Relaxed crystal structures

Ba3Sc4O9 (R-3m), relaxed in PBE:
{"group": "R-3m", "cell": {"a": 5.825, "c": 23.974}, "sites": [["Ba", "3a", 0, 0, 0], ["Ba", "6c", 0, 0, 0.4204], ["Sc", "6c", 0, 0, 0.1573], ["Sc", "6c", 0, 0, 0.2819], ["O", "9e", 0.5, 0, 0], ["O", "18h", 0.1615, 0.8385, 0.7769]]}

Ba3Lu4O9 (R32), relaxed in PBE:
{"group": "R32", "cell": {"a": 6.045, "c": 25.098}, "sites": [["Ba", "3a", 0, 0, 0], ["Ba", "6c", 0, 0, 0.4177], ["Lu", "6c", 0, 0, 0.1564], ["Lu", "6c", 0, 0, 0.2818], ["O", "9d", 0.4445, 0, 0], ["O", "18f", 0.3459, 0.2246, 0.1103]]}

BaLaScO4 (Cmcm), relaxed in PBE:
{"group": "Cmcm", "cell": {"a": 4.11, "b": 17.803, "c": 6.075}, "sites": [["Sc", "4c", 0, 0.0805, 0.25], ["Ba", "4c", 0, 0.4266, 0.25], ["La", "4c", 0, 0.724, 0.25], ["O", "4a", 0, 0, 0], ["O", "4c", 0, 0.5858, 0.25], ["O", "8f", 0, 0.1805, 0.02]]}

BaEuSc2O5 (P4/mmm), relaxed in PBE:
{"group": "P4/mmm", "cell": {"a": 4.114, "c": 7.87}, "sites": [["Ba", "1a", 0, 0, 0], ["Eu", "1b", 0, 0, 0.5], ["Sc", "2h", 0.5, 0.5, 0.2562], ["O", "1c", 0.5, 0.5, 0], ["O", "4i", 0, 0.5, 0.2977]]}
